Relaxed structures from a DFT study of C on Si's site next to interstitial Li in SiO2 (P3221)

They can include metastable forms, forms that only their symmetry keeps from distorting, and reference structures, such as a clean host or a free molecule. Many lattices were held, and may come from another functional. Learned potentials proposed many of the starting structures, and made any amorphous part.

A supercell with the defect (1 C, 1 Li, 48 O and 23 Si atoms, charge +1), relaxed in r2SCAN:
73
Lattice="0 -8.5203 -5.416 0 8.5203 -5.416 9.8384 0 -5.416" pbc="T T T"
O 8.166 0.671 -13.88
O 6.267 -1.033 -13.295
O 8.739 3.152 -13.31
Si 7.316 0.029 -12.668
C 9.835 -4.255 -12.64
Si 9.694 4.266 -12.64
O 8.93 -3.268 -12.151
O 8.742 5.384 -11.973
O 6.523 1.154 -11.84
O 8.321 -0.752 -11.678
O 5.784 3.657 -11.468
O 3.106 -0.652 -11.407
Si 8.791 -2.107 -10.966
Si 3.669 -2.02 -10.754
Si 8.661 6.461 -10.773
Si 6.278 2.305 -10.737
O 7.633 -5.969 -10.254
O 2.713 2.578 -10.3
O 5.156 -1.78 -10.173
O 7.638 -2.629 -9.956
O 7.64 2.637 -9.909
O 5.155 1.795 -9.688
O 2.714 -2.568 -9.565
O 7.635 5.976 -9.612
Si 8.659 -6.449 -9.091
Si 6.278 -2.295 -9.126
Si 3.668 2.034 -9.109
Si 6.185 6.343 -9.012
Si 1.259 -2.345 -8.901
Si 8.791 2.116 -8.897
O 3.107 0.666 -8.454
O 5.782 -3.648 -8.398
O 0.769 -3.78 -8.245
O 8.319 0.762 -8.184
O 5.712 4.969 -8.249
O 6.525 -1.147 -8.021
O 3.727 3.176 -7.951
O 3.891 -5.399 -7.848
O 1.328 -1.196 -7.774
O 8.93 3.278 -7.712
Si 4.844 -4.255 -7.224
Si 2.272 0.004 -7.231
Si 7.315 -0.019 -7.194
Si 4.639 4.266 -7.223
Li 7.321 4.262 -7.216
O 1.326 -7.313 -6.674
O 3.892 -3.111 -6.599
O 6.263 1.041 -6.568
O 1.346 1.129 -6.541
O 3.73 5.36 -6.498
O 0.769 -4.73 -6.203
O 5.707 3.56 -6.195
O 3.276 -0.599 -6.114
O 0.802 3.651 -6.069
O 8.166 -0.658 -5.98
Si 1.258 -6.164 -5.547
Si 3.77 -1.984 -5.453
Si 6.181 2.184 -5.435
Si 1.331 2.282 -5.412
O 0.339 -1.836 -4.815
O 5.217 -1.729 -4.785
O 2.794 2.501 -4.769
O 0.261 6.636 -4.659
O 0.259 -6.624 -4.372
O 2.795 -2.49 -4.264
O 5.215 1.737 -4.244
O 0.339 1.845 -4.215
Si 1.333 -2.272 -3.619
Si 3.768 1.994 -3.579
O 0.806 -3.642 -2.962
O 3.273 0.61 -2.918
O 1.347 -1.12 -2.489
Si 2.27 0.008 -1.8

A supercell with the defect (1 C, 1 Li, 48 O and 23 Si atoms, charge +1), relaxed in HSE06:
73
Lattice="0 -8.5203 -5.416 0 8.5203 -5.416 9.8384 0 -5.416" pbc="T T T"
O 8.168 0.687 -13.871
O 6.279 -1.023 -13.3
O 8.75 3.165 -13.326
Si 7.327 0.03 -12.667
C 9.826 -4.255 -12.64
Si 9.705 4.265 -12.641
O 8.929 -3.284 -12.139
O 8.753 5.368 -11.957
O 6.539 1.138 -11.821
O 8.337 -0.762 -11.698
O 5.801 3.639 -11.48
O 3.102 -0.671 -11.414
Si 8.785 -2.111 -10.971
Si 3.66 -2.031 -10.75
Si 8.657 6.451 -10.771
Si 6.274 2.293 -10.734
O 2.693 2.586 -10.29
O 7.619 -5.967 -10.245
O 5.134 -1.778 -10.154
O 7.617 -2.621 -9.98
O 7.617 2.629 -9.884
O 5.133 1.79 -9.708
O 2.694 -2.577 -9.574
O 7.62 5.975 -9.622
Si 8.655 -6.442 -9.094
Si 6.275 -2.284 -9.129
Si 3.659 2.043 -9.113
Si 6.182 6.351 -9.007
Si 1.252 -2.345 -8.897
Si 8.785 2.122 -8.892
O 5.801 -3.63 -8.384
O 3.102 0.683 -8.448
O 0.761 -3.768 -8.231
O 8.337 0.774 -8.163
O 5.717 4.983 -8.235
O 6.543 -1.13 -8.042
O 3.739 3.188 -7.965
O 3.914 -5.388 -7.86
O 1.34 -1.192 -7.78
O 8.928 3.296 -7.724
Si 4.865 -4.255 -7.223
Si 2.28 0.002 -7.231
Si 7.327 -0.02 -7.195
Si 4.648 4.266 -7.224
Li 7.321 4.266 -7.221
O 1.338 -7.32 -6.666
O 3.916 -3.121 -6.586
O 6.276 1.031 -6.563
O 1.358 1.111 -6.521
O 3.742 5.346 -6.483
O 0.76 -4.745 -6.217
O 5.716 3.546 -6.213
O 3.291 -0.612 -6.133
O 0.811 3.632 -6.085
O 8.169 -0.676 -5.991
Si 1.25 -6.167 -5.55
Si 3.771 -1.989 -5.455
Si 6.18 2.178 -5.441
Si 1.328 2.273 -5.409
O 0.319 -1.841 -4.804
O 5.201 -1.725 -4.764
O 2.776 2.499 -4.747
O 0.244 6.636 -4.642
O 0.243 -6.627 -4.388
O 2.778 -2.488 -4.284
O 5.2 1.736 -4.266
O 0.318 1.851 -4.226
Si 1.329 -2.264 -3.622
Si 3.77 2 -3.576
O 0.814 -3.625 -2.948
O 3.29 0.623 -2.898
O 1.359 -1.103 -2.509
Si 2.28 0.008 -1.799

A supercell with the defect (1 C, 1 Li, 48 O and 23 Si atoms, charge +1), relaxed in PBEsol:
73
Lattice="0 -8.5203 -5.416 0 8.5203 -5.416 9.8384 0 -5.416" pbc="T T T"
O 8.163 0.647 -13.9
O 6.246 -1.043 -13.281
O 8.721 3.134 -13.288
Si 7.306 0.029 -12.67
C 9.834 -4.254 -12.64
Si 9.685 4.266 -12.641
O 8.929 -3.258 -12.168
O 8.723 5.402 -11.997
O 6.508 1.172 -11.859
O 8.317 -0.735 -11.66
O 3.11 -0.628 -11.389
O 5.771 3.681 -11.447
Si 8.8 -2.104 -10.965
Si 3.674 -2.013 -10.753
Si 8.664 6.468 -10.776
Si 6.281 2.315 -10.736
O 7.653 -5.959 -10.27
O 2.735 2.586 -10.317
O 5.177 -1.773 -10.193
O 7.659 -2.648 -9.941
O 7.658 2.656 -9.922
O 0.282 1.889 -9.768
O 5.175 1.782 -9.667
O 7.653 5.966 -9.597
O 2.735 -2.574 -9.546
Si 8.664 -6.457 -9.09
Si 6.283 -2.308 -9.126
Si 3.672 2.024 -9.109
Si 6.186 6.339 -9.017
Si 1.263 -2.35 -8.9
Si 8.799 2.114 -8.897
O 3.106 0.641 -8.473
O 5.775 -3.674 -8.415
O 0.77 -3.795 -8.254
O 5.707 4.951 -8.267
O 8.315 0.748 -8.2
O 6.51 -1.165 -8.002
O 3.706 3.161 -7.934
O 3.865 -5.412 -7.827
O 1.307 -1.203 -7.758
O 8.928 3.271 -7.696
Si 4.829 -4.254 -7.223
Si 2.26 0.007 -7.232
Si 7.305 -0.019 -7.191
Si 4.628 4.266 -7.224
Li 7.318 4.266 -7.221
O 1.308 -7.306 -6.689
O 3.869 -3.092 -6.621
O 6.241 1.051 -6.581
O 1.327 1.152 -6.568
O 3.708 5.372 -6.513
O 0.768 -4.714 -6.192
O 5.708 3.58 -6.183
O 3.263 -0.574 -6.092
O 8.162 -0.634 -5.96
O 0.795 3.679 -6.045
Si 1.263 -6.159 -5.547
Si 3.77 -1.974 -5.453
Si 6.184 2.191 -5.432
Si 1.336 2.292 -5.416
O 0.363 -1.821 -4.828
O 5.237 -1.716 -4.81
O 2.816 2.511 -4.79
O 0.281 6.642 -4.68
O 2.818 -2.499 -4.241
O 5.235 1.732 -4.22
O 0.362 1.831 -4.201
Si 1.339 -2.281 -3.615
Si 3.768 1.988 -3.578
O 0.801 -3.669 -2.985
O 3.265 0.588 -2.938
O 1.33 -1.141 -2.462
Si 2.263 0.005 -1.798

A supercell with the defect (1 C, 1 Li, 48 O and 23 Si atoms, charge +1), relaxed in RPBE:
73
Lattice="0 -8.5203 -5.416 0 8.5203 -5.416 9.8384 0 -5.416" pbc="T T T"
O 8.171 0.618 -13.898
O 6.228 -1.06 -13.266
O 8.706 3.116 -13.264
Si 7.289 0.025 -12.663
Si 9.674 4.266 -12.64
O 8.923 -3.241 -12.173
O 8.706 5.417 -12.015
O 6.47 1.188 -11.89
O 8.291 -0.713 -11.615
O 3.128 -0.603 -11.379
O 5.757 3.704 -11.432
Si 8.803 -2.092 -10.948
Si 3.689 -2.002 -10.759
Si 8.67 6.485 -10.786
Si 6.283 2.326 -10.745
O 7.667 -5.964 -10.269
O 2.755 2.589 -10.32
O 5.205 -1.767 -10.215
O 7.684 2.67 -9.963
O 7.686 -2.658 -9.899
O 0.301 1.877 -9.744
O 5.203 1.777 -9.648
O 7.667 5.975 -9.595
O 2.756 -2.575 -9.542
Si 8.67 -6.474 -9.077
Si 6.284 -2.315 -9.117
Si 3.687 2.014 -9.104
Si 6.187 6.333 -9.024
Si 1.272 -2.348 -8.911
Si 8.802 2.105 -8.914
O 3.125 0.615 -8.484
O 5.757 -3.693 -8.429
O 0.776 -3.806 -8.269
O 5.705 4.928 -8.291
O 8.291 0.726 -8.245
O 6.471 -1.176 -7.973
O 3.698 3.143 -7.912
O 3.841 -5.426 -7.813
O 1.295 -1.203 -7.759
O 8.922 3.255 -7.69
C 0 -4.254 -7.223
Si 4.807 -4.254 -7.223
Si 2.257 0.01 -7.237
Si 7.289 -0.014 -7.199
Si 4.624 4.266 -7.223
Li 7.317 4.266 -7.221
O 1.297 -7.305 -6.688
O 3.842 -3.082 -6.633
O 6.226 1.071 -6.596
O 1.316 1.173 -6.599
O 3.698 5.388 -6.533
O 0.776 -4.702 -6.178
O 5.706 3.604 -6.156
O 3.253 -0.556 -6.074
O 8.17 -0.606 -5.964
O 0.791 3.702 -6.028
Si 1.272 -6.159 -5.536
Si 3.767 -1.967 -5.451
Si 6.187 2.198 -5.423
Si 1.34 2.299 -5.423
O 0.378 -1.796 -4.828
O 5.249 -1.708 -4.828
O 2.83 2.518 -4.807
O 0.301 6.655 -4.704
O 2.831 -2.506 -4.223
O 5.248 1.722 -4.202
O 0.378 1.809 -4.202
Si 1.34 -2.287 -3.607
Si 3.766 1.98 -3.579
O 0.791 -3.69 -3.003
O 3.254 0.568 -2.957
O 1.317 -1.161 -2.431
Si 2.258 0.002 -1.794
